Relaxed point defects in KNaTa2O6 (R3m)

Each is one defect in a periodic cell, named by the atoms that it adds and removes. Nearby atoms may have rearranged, and its site needn't be the most stable one. Unless it was free, the lattice is the bulk crystal's, which may come from another functional.

O in place of one Na atom (K6Na5O37Ta12, charge -2, atomic moments summing to 0.9 μB), loosely relaxed in r2SCAN:
60
Lattice="5.612 -6.4802 -4.5862 -2.806 8.1002 -4.5862 5.612 6.4802 4.5862" pbc="T T T"
K 2.76 1.669 -9.09
O 2.846 0.055 -6.907
O 4.215 2.506 -6.882
O 0.25 4.841 -6.828
Ta 2.815 1.667 -5.723
K 2.892 -1.595 -4.674
O 4.269 0.844 -4.653
O 2.792 3.321 -4.672
O 4.234 -4.018 -4.618
O 5.645 -1.597 -4.588
O 1.431 0.79 -4.616
K 0.025 3.286 -4.592
K 5.626 3.277 -4.588
O -1.379 5.739 -4.618
O 1.416 5.739 -4.606
O 4.217 5.709 -4.64
O 7.045 5.715 -4.62
O 0.131 8.033 -4.4
Ta 2.777 4.912 -3.485
Ta 5.612 0.048 -3.443
Ta 8.447 4.896 -3.429
O 4.228 4.089 -2.37
Na 0.03 6.498 -2.405
O 4.238 -0.809 -2.325
O 7.033 -0.786 -2.32
O 5.704 1.658 -2.309
O 7.05 4.097 -2.32
O -1.362 4.163 -2.302
O 1.399 4.151 -2.31
O 2.86 6.542 -2.327
O 6.996 8.854 -2.308
O 4.212 9.009 -2.303
Na 5.506 -3.075 -2.208
Na 8.582 1.594 -2.243
O 1.442 8.998 -2.244
Na 2.656 11.145 -2.183
Na 5.638 6.556 -2.052
O 1.622 0.095 -1.88
Ta 8.432 -1.584 -1.154
Ta 2.716 -1.507 -1.243
Ta 0.062 3.237 -1.168
Ta 5.576 3.309 -1.169
Ta 2.872 8.098 -1.105
O 5.536 5.011 -0.197
K 5.632 0.057 -0.013
O 8.417 0.066 -0.042
O 1.428 2.427 -0.033
O 4.271 2.488 0.032
O 7.044 2.544 0.016
K 2.826 4.882 -0.012
O 1.448 7.314 -0.01
O 4.271 7.324 -0.033
O 2.856 9.771 -0.006
Ta 2.843 1.607 1.135
Ta 8.424 1.701 1.151
Ta 5.757 6.453 1.244
O 6.816 4.822 1.894
O 5.434 8.22 2.192
O 2.867 3.292 2.27
O 4.234 5.766 2.28

O in place of one Ta atom (K6Na6O37Ta11, charge -1), loosely relaxed in r2SCAN:
60
Lattice="5.612 -6.4802 -4.5862 -2.806 8.1002 -4.5862 5.612 6.4802 4.5862" pbc="T T T"
K 2.8 1.656 -9.026
O 4.205 -2.404 -6.859
O 4.213 2.734 -6.928
O 1.274 2.662 -6.841
Na 2.735 4.578 -6.811
Ta 0 6.443 -5.747
Ta 5.546 6.404 -5.68
O 2.536 1.662 -4.937
O 4.154 5.428 -4.753
O 1.486 5.503 -4.786
O 4.474 0.648 -4.741
O 1.536 0.781 -4.727
O 7.065 5.584 -4.749
K 2.843 -1.54 -4.647
K 5.522 3.142 -4.613
O 0.043 8.016 -4.515
O 5.67 -1.8 -4.4
O 5.579 7.941 -4.424
O 2.59 2.589 -3.976
Ta 5.627 -0.013 -3.416
Ta 8.396 4.926 -3.4
Ta -0.045 9.737 -3.413
Ta 5.625 9.718 -3.429
Ta 2.779 4.991 -3.333
O 5.627 1.649 -2.368
O 0.038 1.697 -2.42
O 6.944 4.116 -2.376
O 8.393 6.456 -2.448
O 2.902 6.564 -2.435
O 1.425 -0.67 -2.273
O 4.194 -0.708 -2.279
O 4.137 4.047 -2.334
O 1.335 4.246 -2.308
Na -0.558 6.895 -2.311
O 4.101 9.083 -2.33
O 7.086 -0.749 -2.226
Na 8.334 1.714 -2.228
Na 6.061 6.803 -2.203
O 1.388 8.909 -2.249
Na 2.748 11.276 -2.21
Na 2.911 1.479 -1.961
Ta -0.008 3.266 -1.135
Ta 5.632 3.27 -1.14
Ta 2.814 8.178 -1.121
O 1.517 2.384 -0.213
O 7.077 2.415 -0.213
O 4.366 7.268 -0.157
O 9.823 2.345 -0.121
O 4.286 2.432 -0.065
O 4.228 12.089 -0.1
K 5.607 0.051 -0.019
K 2.832 4.864 -0.003
O 5.677 4.886 0.041
O 1.519 7.176 -0.019
K 5.592 9.739 -0.008
O 2.829 9.605 0.078
Ta 5.522 6.474 1.274
O 8.326 3.376 2.115
O 2.962 3.351 2.155
O 4.18 5.816 2.348

O in place of one Ta atom (K6Na6O37Ta11, charge -3), loosely relaxed in r2SCAN:
60
Lattice="5.612 -6.4802 -4.5862 -2.806 8.1002 -4.5862 5.612 6.4802 4.5862" pbc="T T T"
K 2.83 1.573 -8.949
O 3.385 -0.223 -7.042
O 4.312 2.625 -6.95
Na 2.738 4.229 -6.615
Ta 5.608 6.446 -5.711
K 2.832 -1.397 -4.72
O 5.563 -1.644 -4.583
K 5.477 3.195 -4.619
K -0.009 3.28 -4.574
O 4.203 5.7 -4.634
K 2.837 8.111 -4.573
O 5.621 8.144 -4.551
O 4.378 -4.184 -4.495
O 2.747 3.439 -4.492
O 6.998 5.736 -4.465
O 1.307 5.83 -4.423
O 4.298 0.843 -4.313
Ta 5.595 -0.038 -3.415
Ta 2.673 4.891 -3.427
Ta 8.448 4.854 -3.437
Na 2.728 1.728 -2.907
O 1.568 -0.793 -2.487
Na 5.4 6.053 -2.533
O 1.41 8.773 -2.364
O 3.124 -3.245 -2.297
O 7.233 -0.741 -2.316
O 0.319 1.601 -2.284
Na 8.358 1.61 -2.322
O 4.187 3.965 -2.277
O 6.997 4.171 -2.301
O 4.17 9.093 -2.296
O 4.373 -0.854 -2.168
O 5.874 1.634 -2.223
O 1.336 4.2 -2.219
O 3.156 6.524 -2.244
Na 2.699 11.238 -2.171
O 6.918 8.833 -2.109
Na -0.322 7.044 -1.848
O 6.728 7.499 -1.564
Ta 2.798 -1.609 -1.19
Ta 5.601 3.25 -1.181
Ta -0.005 3.211 -1.12
Ta 2.779 8.085 -1.146
O 4.138 12.041 -0.329
O 2.767 0.058 -0.116
O 5.617 4.995 -0.093
O 1.394 7.22 -0.106
O 6.901 7.505 -0.131
O 2.726 9.707 -0.093
O 1.541 2.557 -0.041
O 7.16 2.602 0.012
K 2.837 4.877 0.01
O 4.424 2.475 0.094
O 4.139 7.39 0.206
Ta 2.794 1.611 1.105
Ta 8.365 1.662 1.131
Ta 5.571 6.485 1.177
O 3.041 3.28 2.313
O 4.129 10.16 2.269
O 4.366 5.693 2.401

O in place of one Ta atom (K6Na6O37Ta11, charge -5), loosely relaxed in r2SCAN:
60
Lattice="5.612 -6.4802 -4.5862 -2.806 8.1002 -4.5862 5.612 6.4802 4.5862" pbc="T T T"
O 3.99 2.387 -6.952
O 2.843 -0.078 -6.808
O 5.649 4.934 -6.695
Ta 2.85 1.662 -5.759
O 5.583 -1.428 -4.818
O 2.773 3.381 -4.755
O 4.288 0.923 -4.614
K 5.527 3.342 -4.598
O 1.441 5.748 -4.643
O 7.063 5.89 -4.565
O 4.259 -3.956 -4.504
O 1.45 0.865 -4.452
O -1.354 5.664 -4.541
O 4.281 5.812 -4.387
O 7.303 0.775 -4.16
Ta 5.631 0.022 -3.457
Ta 2.767 4.877 -3.451
Ta 8.384 4.875 -3.474
Ta 5.589 9.694 -3.43
Na -0.391 6.822 -2.735
Na 6.255 -3.544 -2.561
O 1.687 8.969 -2.58
O 4.135 -0.832 -2.457
O 1.289 4.087 -2.458
O 6.932 4.077 -2.483
O 4.081 3.924 -2.354
O 9.648 3.887 -2.387
O 4.21 8.819 -2.408
Na 2.327 11.165 -2.367
O 6.809 -1.026 -2.266
O 5.565 1.591 -2.267
O 6.881 8.697 -2.339
O 5.58 11.248 -2.302
Na 8.483 1.667 -2.186
O 2.812 6.404 -2.194
Na 5.533 6.55 -2.203
O 0.858 8.208 -1.662
Na 2.901 1.757 -1.513
Ta 2.804 -1.589 -1.201
Ta 8.39 -1.615 -1.164
Ta -0.013 3.285 -1.142
Ta 5.592 3.258 -1.123
Ta 2.746 8.07 -1.123
O 8.393 0.233 -0.258
O 5.61 5.047 -0.257
O 2.753 -0.057 -0.227
O 2.729 9.836 -0.216
K 5.554 0.024 -0.08
O 1.342 2.608 -0.143
O 7.091 2.555 -0.091
O 4.299 7.394 -0.085
K 0.071 0.099 -0.028
O 4.362 2.606 0.033
K 2.807 4.766 0.043
K 8.404 4.883 -0.031
K 5.59 9.733 -0.049
Ta 5.615 6.515 1.122
O 6.869 5.479 2.212
O 4.12 5.713 2.168
O 5.527 8.086 2.3

O in place of one Ta atom (K6Na6O37Ta11, charge -7), loosely relaxed in r2SCAN:
60
Lattice="5.612 -6.4802 -4.5862 -2.806 8.1002 -4.5862 5.612 6.4802 4.5862" pbc="T T T"
O 4.31 2.355 -7.091
O 1.425 2.814 -7.066
Na 2.868 4.624 -6.788
Na 2.873 1.538 -5.675
O 4.785 0.368 -5.254
O 6.887 5.483 -4.772
K 5.459 3.153 -4.69
O 2.81 3.459 -4.67
O 4.066 5.794 -4.653
K 8.308 8.096 -4.567
O 5.673 -1.842 -4.47
O 7.078 0.949 -4.486
O 1.165 5.617 -4.464
Ta 5.328 0.037 -3.522
Ta 2.732 4.83 -3.469
Ta 8.307 4.942 -3.516
Ta 5.531 9.678 -3.431
O 3.708 0.737 -3.053
Na -0.192 6.525 -2.689
O 8.166 6.432 -2.512
O 8.182 -3.225 -2.428
O 7.038 -0.723 -2.366
O 4.232 4.14 -2.371
O -1.342 4.219 -2.393
O 4.232 8.741 -2.36
O 1.455 9.091 -2.388
O 4.429 -1.468 -2.252
O 1.376 -0.756 -2.293
Na 8.26 1.544 -2.332
O 5.857 1.65 -2.302
O 1.404 3.919 -2.297
O 7.098 3.93 -2.33
O 2.536 6.524 -2.318
Na 2.177 1.735 -2.183
Na 2.782 11.386 -2.234
Ta 2.796 -1.642 -1.261
Ta 8.285 -1.592 -1.24
Ta 5.587 3.208 -1.225
Ta -0.173 3.277 -1.158
Ta 2.715 8.083 -1.145
O 4.085 2.487 -0.211
O 9.525 2.557 -0.208
O 2.905 9.744 -0.152
O 2.891 0 -0.144
K 5.556 0.007 -0.064
O 8.407 0.048 -0.13
O 1.277 2.287 -0.139
K 2.723 4.873 -0.059
K 8.32 5.046 -0.124
K 5.628 9.658 -0.09
O 4.108 12.234 -0.076
O 5.594 4.825 -0.001
O 4.094 7.22 -0.019
O 6.819 2.441 0.058
O 6.847 7.346 0.128
Ta 2.724 1.604 1.063
Ta 5.557 6.481 1.053
O 8.04 3.218 2.269
O 4.188 5.51 2.284
O 5.349 8.067 2.294

O in place of one Ta atom (K6Na6O37Ta11, charge -2, atomic moments summing to 0.9 μB), loosely relaxed in r2SCAN:
60
Lattice="5.612 -6.4802 -4.5862 -2.806 8.1002 -4.5862 5.612 6.4802 4.5862" pbc="T T T"
K 2.843 1.571 -8.998
O 3.231 -0.185 -7.003
O 4.289 2.624 -6.975
O 0.31 4.818 -6.867
O 1.412 2.334 -6.645
Na 2.779 4.353 -6.638
Ta 5.572 6.434 -5.696
O 1.412 1.061 -4.779
K 2.847 -1.47 -4.697
O 5.584 -1.664 -4.562
K 5.463 3.178 -4.63
K -0.028 3.293 -4.562
O 4.18 5.698 -4.63
K 2.827 8.119 -4.571
O 4.383 -4.196 -4.494
O 2.738 3.428 -4.478
O 6.987 5.698 -4.49
O 5.653 8.108 -4.494
O 1.297 5.824 -4.423
O 4.269 0.809 -4.318
Ta 5.585 -0.041 -3.417
Ta 2.654 4.888 -3.428
Ta 8.431 4.856 -3.433
Na 2.768 1.731 -2.824
Na 5.404 6.079 -2.551
O 1.58 -0.786 -2.495
Na 8.299 1.649 -2.396
O 1.418 8.794 -2.356
O 7.247 -0.695 -2.295
O 0.314 1.604 -2.332
O 4.174 3.987 -2.269
O 6.989 4.128 -2.321
O 4.214 9.074 -2.287
O 4.392 -0.899 -2.167
O 5.809 1.631 -2.22
O 1.324 4.213 -2.211
O 3.148 6.525 -2.247
Na 2.67 11.202 -2.149
Na -0.389 7.003 -1.908
O 6.836 7.573 -1.53
Ta 2.805 -1.606 -1.185
Ta 5.57 3.261 -1.2
Ta 0.002 3.212 -1.123
Ta 2.77 8.082 -1.15
O 4.146 12.066 -0.283
O 2.789 0.055 -0.121
O 1.553 2.534 -0.082
O 5.655 5.02 -0.115
O 1.409 7.224 -0.081
O 2.747 9.693 -0.08
O 7.164 2.583 -0.021
K 2.826 4.875 0.014
O 4.432 2.51 0.127
O 4.199 7.38 0.175
Ta 2.786 1.616 1.104
Ta 8.337 1.685 1.089
Ta 5.542 6.445 1.218
O 2.986 3.284 2.307
O 4.142 10.214 2.281
O 4.374 5.656 2.41

O in place of one Ta atom (K6Na6O37Ta11, charge -4, atomic moments summing to 0.9 μB), loosely relaxed in r2SCAN:
60
Lattice="5.612 -6.4802 -4.5862 -2.806 8.1002 -4.5862 5.612 6.4802 4.5862" pbc="T T T"
O 4.015 2.387 -6.911
O 5.702 4.931 -6.689
Ta 2.845 1.659 -5.752
O 5.565 -1.429 -4.817
O 2.774 3.346 -4.704
O 1.466 5.704 -4.685
O 4.269 0.897 -4.617
K 5.537 3.286 -4.629
O 7.065 5.917 -4.559
O 4.253 -3.958 -4.502
O 1.411 0.858 -4.485
O -1.364 5.637 -4.545
O 4.28 5.79 -4.4
O 7.238 0.831 -4.235
Ta 5.616 0.019 -3.451
Ta 2.786 4.864 -3.451
Ta 8.366 4.877 -3.476
Na 6.29 -3.547 -2.578
Na -0.434 6.601 -2.628
O 1.498 9.134 -2.588
O 1.264 4.14 -2.453
O 6.901 4.085 -2.503
O 4.127 -0.827 -2.44
O 9.627 3.879 -2.396
O 4.171 8.819 -2.411
O 6.827 -1.017 -2.288
O 5.545 1.589 -2.263
O 4.075 3.949 -2.328
O 6.882 8.732 -2.334
O 5.505 11.253 -2.31
Na 8.476 1.649 -2.183
O 8.435 6.4 -2.231
O 2.765 6.46 -2.232
Na 5.646 6.496 -2.25
O 0.892 8.163 -1.889
Na 2.921 1.703 -1.455
Ta 2.834 -1.61 -1.167
Ta 8.401 -1.613 -1.166
Ta -0.005 3.294 -1.158
Ta 5.596 3.255 -1.116
Ta 2.843 8.074 -1.099
O 2.678 9.843 -0.269
O 2.773 -0.107 -0.151
O 8.374 0.219 -0.235
O 5.605 5.047 -0.23
K 5.554 0.025 -0.052
O 1.338 2.61 -0.148
O 7.101 2.551 -0.112
O 4.259 7.405 -0.06
K 0.101 0.111 0
K 2.806 4.774 0.04
K 8.404 4.882 -0.027
K 5.606 9.735 -0.047
O 4.382 2.608 0.058
Ta 8.421 1.615 1.135
Ta 5.652 6.496 1.16
Na 5.3 3.245 2.245
O 6.877 5.503 2.244
O 4.119 5.735 2.171
O 5.535 8.098 2.288

O in place of one Ta atom (K6Na6O37Ta11, charge -6, atomic moments summing to 0.9 μB), loosely relaxed in r2SCAN:
60
Lattice="5.612 -6.4802 -4.5862 -2.806 8.1002 -4.5862 5.612 6.4802 4.5862" pbc="T T T"
O 4.396 2.194 -7.067
O 1.444 2.761 -7.1
Na 2.769 4.745 -6.869
Na 2.818 1.581 -5.699
O 4.539 0.046 -5.217
O 2.78 3.597 -4.806
K 5.461 3.201 -4.691
O 6.89 5.488 -4.746
O 4.117 5.85 -4.566
O 5.772 -1.855 -4.456
O 6.947 0.959 -4.541
O 1.203 5.706 -4.483
K 8.309 8.063 -4.55
O 3.967 1.275 -3.629
Ta 5.441 0.029 -3.533
Ta 2.771 4.823 -3.472
Ta 8.287 4.897 -3.467
Ta 5.562 9.671 -3.447
Na -0.202 6.527 -2.631
O 8.097 6.374 -2.473
O 8.113 -3.268 -2.37
O 7.047 -0.765 -2.382
O 4.224 4.063 -2.396
O -1.332 4.195 -2.398
O 1.477 9.092 -2.403
O 4.287 -1.103 -2.332
Na 8.256 1.544 -2.305
O 7.092 3.804 -2.349
O 1.426 3.863 -2.332
O 2.525 6.501 -2.279
O 4.247 8.739 -2.337
O 5.378 11.331 -2.291
Na 2.814 11.357 -2.206
O 5.8 1.511 -2.122
Na 2.405 1.603 -2.125
Ta 2.751 -1.643 -1.197
Ta 8.309 -1.61 -1.219
Ta 5.567 3.184 -1.174
Ta -0.132 3.253 -1.169
Ta 2.737 8.091 -1.17
O 2.874 0.06 -0.205
O 8.405 0.098 -0.184
O 4.054 2.496 -0.18
O 9.552 2.589 -0.179
O 2.881 9.745 -0.172
O 1.263 2.254 -0.108
K 2.76 4.851 -0.058
O 5.552 4.856 -0.058
K 8.246 4.948 -0.077
K 5.642 9.671 -0.082
O 4.099 12.244 -0.056
K 5.556 -0.01 -0.009
O 4.018 7.24 0.053
O 6.82 7.355 0.132
O 6.803 2.5 0.153
Ta 2.704 1.594 1.101
Ta 5.546 6.487 1.065
O 4.2 5.446 2.281
O 6.984 5.719 2.271
O 5.339 8.042 2.328

K in place of one O atom (K7Na6O35Ta12, charge +1), loosely relaxed in r2SCAN:
60
Lattice="5.612 -6.4802 -4.5862 -2.806 8.1002 -4.5862 5.612 6.4802 4.5862" pbc="T T T"
O 4.132 2.462 -6.851
O 0.08 4.873 -6.858
O 4.261 -2.248 -6.764
O 1.384 2.486 -6.822
Na 2.66 4.689 -6.813
O 5.477 4.872 -6.823
Ta 2.755 1.587 -5.707
Ta 0.011 6.472 -5.665
K 2.944 -1.525 -4.655
O 6.949 0.748 -4.618
O 4.192 0.773 -4.608
K 5.527 3.214 -4.555
O 4.121 5.65 -4.607
K 8.365 8.047 -4.568
O 2.755 3.217 -4.519
O 1.334 5.668 -4.498
O -0.046 8.057 -4.493
K 2.759 8.114 -4.523
O 5.624 -1.715 -4.398
O 5.607 7.976 -4.407
Ta 5.567 -0.011 -3.427
Ta 2.747 4.805 -3.384
Ta 5.599 9.621 -3.415
Ta -0.057 9.665 -3.402
Ta 8.473 4.784 -3.327
O 1.42 -0.723 -2.267
Na 2.769 1.556 -2.284
O 5.501 1.664 -2.321
O 4.146 4.054 -2.259
O 6.935 4.12 -2.298
O 2.809 6.491 -2.274
O 8.301 6.511 -2.309
O 4.199 -0.774 -2.199
O 7.081 -0.521 -2.213
Na 8.313 1.575 -2.23
O 1.36 4.081 -2.217
Na 0.085 6.492 -2.205
O 1.31 8.868 -2.223
O 4.135 8.988 -2.236
Na 5.657 6.407 -2.13
K 2.388 11.184 -1.919
Ta 8.223 -1.618 -1.155
Ta 5.541 3.205 -1.176
Ta 0.003 3.194 -1.057
Ta 2.763 8.037 -1.118
O 7.044 2.366 -0.092
O 1.416 2.378 -0.019
O 9.782 2.379 -0.01
K 2.789 4.836 0.044
O 5.557 4.912 -0.026
O 4.143 7.298 0.049
O 6.954 7.297 0.015
K 5.58 9.72 0.027
O 4.09 12.119 -0.045
O 4.199 2.424 0.073
O 2.717 9.679 0.145
Ta 5.529 6.513 1.203
Na 6.829 3.93 1.281
O 5.538 8.147 2.295
O 4.19 5.644 2.359

K in place of one O atom (K7Na6O35Ta12, charge +3), loosely relaxed in r2SCAN:
60
Lattice="5.612 -6.4802 -4.5862 -2.806 8.1002 -4.5862 5.612 6.4802 4.5862" pbc="T T T"
O 4.097 2.466 -6.895
O 0.062 4.853 -6.866
Na 2.627 4.754 -6.822
O 5.456 4.873 -6.789
O 4.216 -2.417 -6.728
Ta 2.729 1.643 -5.742
Ta 0.026 6.485 -5.681
O 4.194 0.746 -4.727
K 2.9 -1.549 -4.628
O 6.97 0.761 -4.553
O 2.769 3.218 -4.55
K 5.522 3.216 -4.559
O 1.407 5.668 -4.585
K 8.415 8.072 -4.569
O 4.254 -4.122 -4.525
O 4.268 5.65 -4.479
O -0.019 8.043 -4.477
K 2.749 8.13 -4.518
O 5.616 -1.701 -4.431
O 5.673 7.942 -4.435
Ta 5.492 0.05 -3.508
Ta 2.778 4.841 -3.399
Ta 5.622 9.644 -3.447
Ta -0.017 9.668 -3.378
Ta 8.567 4.767 -3.23
O 6.901 4.142 -2.351
O 8.218 6.488 -2.369
O 4.116 -0.74 -2.27
O 5.465 1.646 -2.334
Na 8.384 1.659 -2.295
O 1.341 4.093 -2.261
O 2.772 6.491 -2.255
O 4.112 8.994 -2.263
O 6.905 -0.654 -2.211
Na 2.755 1.614 -2.241
O 4.106 4.004 -2.231
Na 0.171 6.567 -2.216
O 1.292 8.855 -2.182
O 6.937 8.918 -2.224
Na 5.607 6.416 -2.103
K 2.333 11.198 -1.833
Ta 8.159 -1.515 -1.242
Ta 5.544 3.221 -1.19
Ta 2.802 8.062 -1.1
Ta 0.086 3.19 -1.022
O 7.096 2.365 -0.155
O 1.498 2.371 -0.064
K 2.804 4.851 0.033
O 5.562 4.906 -0.033
O 6.981 7.284 0.05
K 5.59 9.726 0.03
O 4.08 12.116 0.005
O 4.258 2.427 0.134
O 4.159 7.301 0.068
O 2.702 9.699 0.153
Ta 5.587 6.528 1.198
Na 6.756 3.85 1.313
O 6.981 5.693 2.341
O 5.546 8.119 2.323
O 4.155 5.603 2.412

K in place of one O atom (K7Na6O35Ta12, charge +2, atomic moments summing to 0.5 μB), loosely relaxed in r2SCAN:
60
Lattice="5.612 -6.4802 -4.5862 -2.806 8.1002 -4.5862 5.612 6.4802 4.5862" pbc="T T T"
O 4.134 2.448 -6.856
O 0.078 4.868 -6.857
O 4.25 -2.313 -6.785
O 1.38 2.482 -6.825
Na 2.652 4.709 -6.803
O 5.467 4.88 -6.823
Ta 2.739 1.607 -5.711
Ta 0.013 6.475 -5.663
K 2.929 -1.542 -4.657
O 4.181 0.766 -4.626
O 6.945 0.759 -4.61
K 5.535 3.225 -4.554
O 4.148 5.662 -4.583
K 8.387 8.055 -4.565
O 2.758 3.224 -4.53
O 1.344 5.671 -4.509
O -0.035 8.066 -4.501
K 2.755 8.116 -4.523
O 5.613 -1.699 -4.423
O 5.641 7.96 -4.41
Ta 5.538 0.004 -3.451
Ta 2.751 4.817 -3.384
Ta 5.604 9.626 -3.418
Ta -0.047 9.665 -3.388
Ta 8.495 4.791 -3.297
O 1.416 -0.738 -2.269
Na 2.763 1.554 -2.268
O 5.489 1.659 -2.328
O 4.154 4.056 -2.26
O 6.945 4.111 -2.292
O 2.801 6.494 -2.265
O 8.266 6.509 -2.332
O 4.192 -0.777 -2.22
O 7.049 -0.553 -2.232
Na 8.314 1.593 -2.239
O 1.366 4.078 -2.223
Na 0.098 6.498 -2.209
O 1.313 8.87 -2.221
O 4.14 8.983 -2.243
Na 5.633 6.401 -2.109
K 2.374 11.189 -1.898
Ta 8.209 -1.579 -1.178
Ta 5.539 3.207 -1.176
Ta 2.773 8.046 -1.104
Ta 0.025 3.184 -1.045
O 7.048 2.355 -0.103
O 1.416 2.375 -0.018
O 9.795 2.374 -0.005
K 2.791 4.842 0.042
O 5.558 4.906 -0.024
O 6.957 7.292 0.012
K 5.577 9.721 0.032
O 4.09 12.132 -0.031
O 4.204 2.429 0.078
O 4.145 7.296 0.063
O 2.72 9.686 0.143
Ta 5.541 6.514 1.205
Na 6.814 3.908 1.299
O 5.553 8.141 2.301
O 4.194 5.636 2.377

Na in place of one O atom (K6Na7O35Ta12, charge +1), loosely relaxed in r2SCAN:
60
Lattice="5.612 -6.4802 -4.5862 -2.806 8.1002 -4.5862 5.612 6.4802 4.5862" pbc="T T T"
K 2.805 1.614 -9.158
O 4.143 2.397 -6.911
O 5.476 4.807 -6.808
Na 2.75 4.859 -6.78
Ta 2.762 1.655 -5.688
Ta 0.024 6.517 -5.686
O 4.201 0.787 -4.652
K 2.827 -1.581 -4.589
O 5.573 -1.609 -4.611
O 1.383 0.825 -4.557
O 2.797 3.272 -4.61
O 1.429 5.672 -4.614
O 0.002 8.101 -4.573
O 5.664 8.07 -4.557
O 4.253 -4.064 -4.521
O 7 0.789 -4.542
K 5.529 3.211 -4.511
K 2.776 8.132 -4.53
O 4.271 5.694 -4.449
Ta 5.568 0.019 -3.44
Ta 2.772 4.867 -3.376
Ta -0.056 9.731 -3.4
Ta 5.629 9.722 -3.406
Ta 8.459 4.883 -3.334
O 2.805 -3.231 -2.292
O 6.955 -0.925 -2.337
O 1.425 -0.81 -2.29
O 4.179 -0.798 -2.291
O 5.569 1.602 -2.266
O 9.709 3.885 -2.288
O 1.321 4.077 -2.323
O 6.914 4.097 -2.348
O 2.769 6.471 -2.255
O 8.281 6.491 -2.332
O 6.968 8.912 -2.252
O 4.153 8.96 -2.298
Na 2.718 1.623 -2.161
Na 8.401 1.796 -2.238
O 4.097 3.963 -2.237
O 1.325 8.87 -2.228
Na 5.6 6.457 -2.095
Na 0.122 6.667 -2.131
Na 1.94 10.946 -1.587
Ta 5.586 3.243 -1.151
Ta 8.287 -1.545 -1.121
Ta -0.004 3.247 -1.091
Ta 2.805 8.1 -1.086
O 1.453 2.423 -0.074
O 7.089 2.433 -0.072
K 2.798 4.851 0.043
O 5.627 4.889 -0.041
O 4.194 7.284 0.027
O 2.759 9.697 0.024
K 5.581 9.732 0.023
O 4.127 12.147 -0.02
O 4.276 2.46 0.156
Ta 5.581 6.51 1.203
Na 6.328 3.658 1.714
O 4.245 5.528 2.342
O 5.589 8.07 2.325

Na in place of one O atom (K6Na7O35Ta12, charge +3), loosely relaxed in r2SCAN:
60
Lattice="5.612 -6.4802 -4.5862 -2.806 8.1002 -4.5862 5.612 6.4802 4.5862" pbc="T T T"
O 4.223 2.378 -6.882
O 0.037 4.837 -6.886
O 1.452 2.491 -6.802
Ta 5.61 6.436 -5.763
Ta 2.875 1.596 -5.665
O 4.244 0.71 -4.665
K 5.644 3.146 -4.679
O 4.155 5.531 -4.67
O 6.981 5.588 -4.621
K 2.812 8.062 -4.595
K 8.39 8.059 -4.574
O 5.598 -1.675 -4.55
O 1.421 0.82 -4.532
O 1.289 5.706 -4.548
O 5.623 7.992 -4.491
O 2.917 3.16 -4.404
Ta 2.598 4.921 -3.569
Ta 5.61 -0.04 -3.421
Ta 8.43 4.846 -3.429
Ta 5.701 9.668 -3.384
Na 5.5 5.549 -2.895
Na 5.703 -3.253 -2.4
Na 8.534 1.584 -2.354
O 5.466 1.684 -2.361
O 6.956 3.94 -2.367
O 1.41 8.796 -2.397
O 4.184 -0.825 -2.304
O 7.017 -0.765 -2.27
Na 2.749 1.546 -2.27
O 1.476 4.007 -2.257
O -1.395 4.054 -2.313
O 3.113 6.296 -2.293
O 8.306 6.453 -2.289
O 4.224 8.904 -2.278
Na -0.144 6.507 -2.164
Na 2.753 11.276 -2.055
Na 5.643 7.304 -1.654
Ta 2.697 -1.602 -1.249
Ta 2.768 8.094 -1.153
Ta -0.002 3.207 -1.126
Ta 5.749 3.1 -1.016
O 5.496 4.93 -0.328
O 2.739 0.019 -0.122
O 9.775 2.377 -0.06
O 4.148 2.463 -0.114
O 1.382 7.224 -0.073
O 2.78 9.685 -0.055
O 1.346 2.396 0.026
K 2.778 4.841 0.002
K 8.415 4.832 -0.028
O 4.176 7.333 0.048
K 5.57 9.746 0.047
O 4.146 12.133 -0.046
O 7.015 2.379 0.062
Ta 2.785 1.582 1.104
Ta 5.554 6.474 1.139
O 2.812 3.2 2.246
O 6.933 5.535 2.185
O 4.195 5.617 2.264
O 5.605 8.049 2.292

Na in place of one O atom (K6Na7O35Ta12, charge +2, atomic moments summing to 0.5 μB), loosely relaxed in r2SCAN:
60
Lattice="5.612 -6.4802 -4.5862 -2.806 8.1002 -4.5862 5.612 6.4802 4.5862" pbc="T T T"
O 4.147 2.407 -6.904
O 5.502 4.814 -6.785
Na 2.72 4.853 -6.776
Ta 2.747 1.656 -5.709
Ta 0.022 6.501 -5.69
K 2.826 -1.585 -4.585
O 5.591 -1.62 -4.584
O 4.192 0.787 -4.646
O 6.987 0.791 -4.551
O 2.785 3.272 -4.62
O 1.415 5.672 -4.6
O -0.001 8.094 -4.561
O 5.654 8.064 -4.571
K 8.409 8.079 -4.568
O 4.26 -4.067 -4.519
K 5.52 3.217 -4.519
O 4.275 5.681 -4.465
K 2.777 8.131 -4.536
Ta 5.535 0.042 -3.458
Ta 2.774 4.864 -3.385
Ta -0.033 9.701 -3.393
Ta 5.622 9.711 -3.425
Ta 8.485 4.844 -3.316
O 6.917 4.102 -2.355
O 2.811 -3.234 -2.299
O 1.426 -0.796 -2.296
O 4.177 -0.801 -2.287
O 6.954 -0.849 -2.299
O 5.55 1.608 -2.274
O 9.738 3.936 -2.256
O 1.337 4.066 -2.31
O 2.768 6.478 -2.258
O 8.299 6.482 -2.336
O 6.955 8.893 -2.262
O 4.143 8.969 -2.289
Na 2.723 1.625 -2.178
Na 8.392 1.784 -2.225
O 4.104 3.968 -2.238
O 1.328 8.872 -2.221
Na 5.607 6.462 -2.099
Na 0.127 6.654 -2.134
Na 1.982 10.96 -1.609
Ta 8.263 -1.548 -1.169
Ta 5.576 3.249 -1.151
Ta 0.033 3.233 -1.062
Ta 2.807 8.087 -1.089
O 1.469 2.418 -0.061
O 7.087 2.436 -0.087
O 4.091 12.128 -0.062
K 2.803 4.857 0.041
O 5.624 4.901 -0.043
O 4.181 7.288 0.048
O 6.987 7.308 0.029
O 2.725 9.715 0.035
K 5.585 9.731 0.022
O 4.282 2.464 0.166
Ta 5.594 6.512 1.205
Na 6.345 3.666 1.7
O 5.573 8.079 2.333
O 4.262 5.492 2.357
